Relaxed structures from a DFT study of interstitial H at the coherent twin boundary on (111) in Cu (Fm-3m)

They can include metastable forms and reference structures, such as a clean host or a free molecule. Learned potentials proposed many of the starting structures, and made any amorphous part.

A guest at one site (Cu192H), relaxed in r2SCAN:
193
Lattice="7.5852 -4.3793 0 0 8.7586 0 0 0 33.0426" pbc="T T T"
H 1.264 0.73 1.029
Cu 7.559 -2.904 2.085
Cu 3.807 -0.738 2.067
Cu 6.325 -0.728 2.061
Cu 2.555 1.475 2.085
Cu 5.057 1.455 2.061
Cu 7.581 1.462 2.061
Cu 6.307 3.641 2.067
Cu 1.264 3.666 2.067
Cu 3.789 3.652 2.061
Cu 2.532 5.841 2.061
Cu 5.057 5.835 2.061
Cu 1.264 7.998 2.085
Cu 2.532 -1.458 4.134
Cu 5.062 -1.463 4.131
Cu 3.793 0.726 4.134
Cu 6.321 0.73 4.129
Cu 0.003 2.922 4.134
Cu 2.525 2.922 4.134
Cu 5.051 2.916 4.131
Cu 7.581 2.921 4.134
Cu 1.264 5.115 4.131
Cu 3.792 5.109 4.129
Cu 6.32 5.105 4.134
Cu 1.264 0.73 4.151
Cu 3.794 -2.19 6.193
Cu 6.323 -2.191 6.196
Cu 2.53 -0.001 6.202
Cu 5.057 -0.001 6.193
Cu 1.264 2.191 6.202
Cu 3.791 2.189 6.196
Cu 6.32 2.189 6.193
Cu 0 4.38 6.193
Cu 2.528 4.38 6.193
Cu 5.056 4.378 6.193
Cu 7.583 4.378 6.202
Cu 1.264 6.571 6.196
Cu 5.057 -2.92 8.261
Cu 1.264 -0.73 8.266
Cu 3.794 -0.731 8.264
Cu 6.321 -0.73 8.261
Cu 0 1.46 8.266
Cu 2.528 1.46 8.266
Cu 5.057 1.46 8.261
Cu 3.792 3.65 8.261
Cu 6.319 3.649 8.264
Cu 1.264 3.651 8.264
Cu 0 5.839 8.261
Cu 2.528 5.839 8.261
Cu 3.792 -2.19 10.33
Cu 6.32 -2.189 10.33
Cu 0 0 10.332
Cu 2.529 0 10.332
Cu 5.057 0.001 10.33
Cu 7.584 0 10.33
Cu 1.264 2.19 10.332
Cu 3.793 2.19 10.33
Cu 6.321 2.189 10.33
Cu 2.529 4.379 10.33
Cu 5.056 4.38 10.33
Cu 1.264 6.568 10.33
Cu 6.32 -3.649 12.392
Cu 2.528 -1.46 12.392
Cu 5.056 -1.46 12.391
Cu 1.264 0.73 12.392
Cu 3.793 0.73 12.392
Cu 6.321 0.73 12.393
Cu -0.001 2.92 12.392
Cu 2.529 2.92 12.392
Cu 5.057 2.92 12.391
Cu 1.264 5.109 12.391
Cu 3.792 5.109 12.393
Cu 0 7.298 12.392
Cu 5.057 -2.919 14.455
Cu 1.264 -0.73 14.454
Cu 3.793 -0.73 14.454
Cu 6.321 -0.73 14.455
Cu 0 1.46 14.454
Cu 2.528 1.46 14.454
Cu 5.057 1.46 14.455
Cu 1.264 3.65 14.454
Cu 3.793 3.649 14.455
Cu 6.321 3.649 14.454
Cu 0 5.839 14.455
Cu 2.528 5.839 14.455
Cu 3.792 -2.19 16.517
Cu 6.321 -2.19 16.517
Cu 0 0 16.517
Cu 2.528 0 16.517
Cu 5.057 0 16.517
Cu 1.264 2.19 16.517
Cu 3.792 2.19 16.517
Cu 6.321 2.19 16.517
Cu 0 4.379 16.517
Cu 2.528 4.379 16.517
Cu 5.057 4.379 16.517
Cu 1.264 6.569 16.517
Cu 6.321 -3.649 18.58
Cu 2.528 -1.46 18.58
Cu 5.057 -1.46 18.579
Cu 1.264 0.73 18.58
Cu 3.792 0.73 18.58
Cu 6.321 0.73 18.58
Cu 0 2.92 18.58
Cu 2.528 2.92 18.58
Cu 5.056 2.919 18.579
Cu 1.264 5.109 18.579
Cu 3.792 5.109 18.58
Cu 0 7.299 18.58
Cu 5.057 -2.919 20.642
Cu 1.264 -0.73 20.642
Cu 3.793 -0.73 20.642
Cu 6.321 -0.73 20.642
Cu 0 1.46 20.642
Cu 2.528 1.46 20.642
Cu 5.056 1.46 20.642
Cu 1.264 3.65 20.642
Cu 3.792 3.649 20.642
Cu 6.321 3.649 20.642
Cu 0 5.839 20.642
Cu 2.528 5.839 20.642
Cu 3.792 -2.19 22.703
Cu 6.32 -2.189 22.704
Cu -0.001 0 22.704
Cu 2.529 0 22.704
Cu 5.057 0 22.703
Cu 1.264 2.19 22.704
Cu 3.793 2.19 22.704
Cu 6.321 2.189 22.703
Cu 0 4.379 22.703
Cu 2.528 4.379 22.703
Cu 5.056 4.379 22.703
Cu 1.264 6.569 22.704
Cu 6.32 -3.649 24.771
Cu 2.528 -1.46 24.771
Cu 5.056 -1.459 24.771
Cu 1.264 0.73 24.769
Cu 3.793 0.73 24.771
Cu 6.321 0.73 24.772
Cu -0.001 2.92 24.771
Cu 2.529 2.92 24.771
Cu 5.058 2.92 24.771
Cu 1.264 5.108 24.771
Cu 3.792 5.109 24.772
Cu 0 7.298 24.771
Cu 3.792 -2.19 26.84
Cu 6.319 -2.189 26.838
Cu 0 0 26.835
Cu 2.528 0 26.835
Cu 5.057 0 26.84
Cu 1.264 2.19 26.835
Cu 3.794 2.191 26.838
Cu 6.321 2.19 26.84
Cu 0 4.379 26.84
Cu 2.529 4.379 26.84
Cu 5.057 4.38 26.84
Cu 1.264 6.567 26.838
Cu 5.056 -2.919 28.903
Cu 7.583 -2.919 28.894
Cu 3.791 -0.729 28.9
Cu 6.32 -0.73 28.903
Cu 2.53 1.461 28.894
Cu 5.058 1.461 28.903
Cu 1.264 3.647 28.9
Cu 3.794 3.65 28.903
Cu 6.323 3.65 28.9
Cu 0 5.838 28.903
Cu 2.528 5.838 28.903
Cu 1.264 8.027 28.894
Cu 1.264 0.73 30.946
Cu 6.32 -3.645 30.963
Cu 5.051 -1.457 30.965
Cu 7.581 -1.461 30.963
Cu 3.793 0.734 30.963
Cu 6.321 0.73 30.968
Cu 2.532 2.918 30.963
Cu 5.062 2.923 30.965
Cu 1.264 5.103 30.965
Cu 3.792 5.109 30.968
Cu 0.003 7.296 30.963
Cu 2.525 7.296 30.963
Cu 6.307 -2.181 33.03
Cu 2.554 -0.015 33.012
Cu 5.057 0.005 33.035
Cu 7.581 -0.002 33.035
Cu 1.264 2.22 33.012
Cu 3.807 2.198 33.03
Cu 6.325 2.187 33.035
Cu 2.532 4.377 33.035
Cu 5.057 4.384 33.035
Cu 7.559 4.364 33.012
Cu 1.264 6.552 33.03
Cu 3.789 6.567 33.035

A guest at one site (Cu192H), relaxed in r2SCAN:
193
Lattice="7.5852 -4.3793 0 0 8.7586 0 0 0 33.0426" pbc="T T T"
H 2.529 1.46 0.515
Cu 5.057 -2.92 2.065
Cu 7.571 -2.922 2.071
Cu 3.802 -0.741 2.071
Cu 6.323 -0.731 2.061
Cu 5.071 1.457 2.071
Cu 6.319 3.648 2.061
Cu 1.26 3.662 2.071
Cu 3.797 3.662 2.071
Cu 0 5.839 2.065
Cu 2.529 5.841 2.061
Cu 1.255 8.018 2.071
Cu 2.529 1.46 2.156
Cu 2.529 -1.455 4.131
Cu 5.063 -1.462 4.133
Cu 1.257 0.725 4.149
Cu 3.8 0.725 4.149
Cu 6.326 0.725 4.133
Cu 0.004 2.917 4.131
Cu 2.529 2.928 4.149
Cu 5.053 2.917 4.131
Cu 7.579 2.917 4.133
Cu 1.266 5.116 4.133
Cu 3.791 5.116 4.133
Cu 6.316 5.104 4.133
Cu 3.793 -2.187 6.194
Cu 6.324 -2.192 6.194
Cu 2.529 -0.001 6.205
Cu 5.06 -0.002 6.199
Cu 1.264 2.19 6.205
Cu 3.793 2.19 6.205
Cu 6.319 2.187 6.194
Cu 0.003 4.378 6.194
Cu 2.529 4.382 6.199
Cu 5.054 4.378 6.194
Cu 7.583 4.377 6.199
Cu 1.264 6.572 6.194
Cu 5.057 -2.92 8.26
Cu 3.794 -0.73 8.266
Cu 6.323 -0.731 8.262
Cu -0.001 1.459 8.266
Cu 2.529 1.46 8.268
Cu 5.058 1.459 8.266
Cu 6.319 3.648 8.262
Cu 1.265 3.65 8.266
Cu 3.792 3.65 8.266
Cu 0 5.839 8.26
Cu 2.529 5.841 8.262
Cu 1.263 8.028 8.266
Cu 3.793 -2.191 10.33
Cu 6.32 -2.19 10.33
Cu 2.529 -0.001 10.332
Cu 5.058 -0.001 10.331
Cu 1.264 2.19 10.332
Cu 3.793 2.19 10.332
Cu 6.322 2.19 10.33
Cu 0 4.38 10.33
Cu 2.529 4.38 10.331
Cu 5.057 4.38 10.33
Cu 1.264 6.568 10.33
Cu -0.001 8.758 10.331
Cu 6.321 -3.649 12.392
Cu 2.529 -1.461 12.392
Cu 5.057 -1.46 12.392
Cu 1.264 0.73 12.392
Cu 3.793 0.73 12.392
Cu 6.321 0.73 12.392
Cu 0 2.92 12.392
Cu 2.529 2.919 12.392
Cu 5.057 2.92 12.392
Cu 1.264 5.109 12.392
Cu 3.793 5.109 12.392
Cu 0 7.298 12.392
Cu 5.057 -2.92 14.454
Cu 1.264 -0.73 14.454
Cu 3.793 -0.73 14.454
Cu 6.321 -0.73 14.454
Cu 0 1.46 14.454
Cu 2.529 1.46 14.453
Cu 5.057 1.46 14.454
Cu 1.264 3.649 14.454
Cu 3.793 3.649 14.454
Cu 6.321 3.649 14.454
Cu 0 5.839 14.454
Cu 2.529 5.839 14.454
Cu 3.792 -2.19 16.516
Cu 6.321 -2.19 16.516
Cu 0 0 16.516
Cu 2.529 0 16.515
Cu 5.057 0 16.516
Cu 1.265 2.189 16.515
Cu 3.792 2.189 16.515
Cu 6.321 2.189 16.516
Cu 0 4.379 16.516
Cu 2.529 4.379 16.516
Cu 5.057 4.379 16.516
Cu 1.265 6.569 16.516
Cu 6.321 -3.65 18.577
Cu 2.529 -1.46 18.577
Cu 5.057 -1.46 18.577
Cu 1.264 0.73 18.578
Cu 3.793 0.73 18.578
Cu 6.321 0.729 18.577
Cu 0 2.919 18.577
Cu 2.529 2.919 18.578
Cu 5.057 2.919 18.577
Cu 1.264 5.109 18.577
Cu 3.793 5.109 18.577
Cu 0 7.299 18.577
Cu 5.057 -2.92 20.639
Cu 1.264 -0.73 20.639
Cu 3.793 -0.73 20.639
Cu 6.321 -0.73 20.639
Cu 0 1.459 20.639
Cu 2.529 1.46 20.639
Cu 5.057 1.459 20.639
Cu 1.264 3.649 20.639
Cu 3.793 3.649 20.639
Cu 6.321 3.649 20.639
Cu 0 5.839 20.639
Cu 2.529 5.839 20.639
Cu 3.792 -2.19 22.7
Cu 6.321 -2.189 22.7
Cu 0 0 22.7
Cu 2.529 -0.001 22.7
Cu 5.057 0 22.7
Cu 1.264 2.19 22.7
Cu 3.793 2.19 22.7
Cu 6.321 2.19 22.7
Cu 0 4.379 22.7
Cu 2.529 4.38 22.7
Cu 5.057 4.379 22.7
Cu 1.265 6.568 22.7
Cu 6.321 -3.649 24.767
Cu 5.056 -1.46 24.767
Cu 7.584 -1.459 24.768
Cu 1.264 0.73 24.765
Cu 3.793 0.73 24.765
Cu 6.321 0.731 24.767
Cu 2.529 2.919 24.765
Cu 5.058 2.92 24.768
Cu 1.264 5.108 24.767
Cu 3.793 5.108 24.767
Cu 0.001 7.298 24.767
Cu 2.529 7.297 24.768
Cu 6.319 -2.188 26.835
Cu 0.001 0 26.833
Cu 2.529 0 26.831
Cu 5.056 0 26.833
Cu 7.583 0.001 26.835
Cu 1.264 2.189 26.831
Cu 3.793 2.189 26.831
Cu 6.323 2.191 26.835
Cu 2.529 4.378 26.833
Cu 5.059 4.38 26.835
Cu 1.265 6.566 26.835
Cu 3.792 6.566 26.835
Cu 5.057 -2.92 28.902
Cu 7.584 -2.917 28.891
Cu 3.791 -0.733 28.891
Cu 6.316 -0.727 28.899
Cu 2.529 1.46 28.891
Cu 5.058 1.462 28.891
Cu 1.261 3.649 28.891
Cu 3.796 3.649 28.891
Cu 6.326 3.652 28.899
Cu 0 5.839 28.902
Cu 2.529 5.833 28.899
Cu 1.266 8.026 28.891
Cu 1.26 0.727 30.945
Cu 3.797 0.727 30.945
Cu 2.529 2.925 30.945
Cu 6.326 -3.643 30.964
Cu 5.049 -1.459 30.964
Cu 7.574 -1.453 30.952
Cu 6.316 0.736 30.964
Cu 5.069 2.926 30.952
Cu 1.261 5.102 30.964
Cu 3.796 5.102 30.964
Cu 0.008 7.3 30.964
Cu 2.529 7.285 30.952
Cu 6.31 -2.189 33.034
Cu 2.529 -0.082 33.003
Cu 5.066 -0.005 33.032
Cu 7.579 0.01 33.034
Cu 1.193 2.23 33.003
Cu 3.864 2.23 33.003
Cu 6.333 2.19 33.034
Cu 2.529 4.389 33.032
Cu 5.063 4.389 33.034
Cu 7.577 4.374 33.032
Cu 1.259 6.558 33.034
Cu 3.798 6.558 33.034
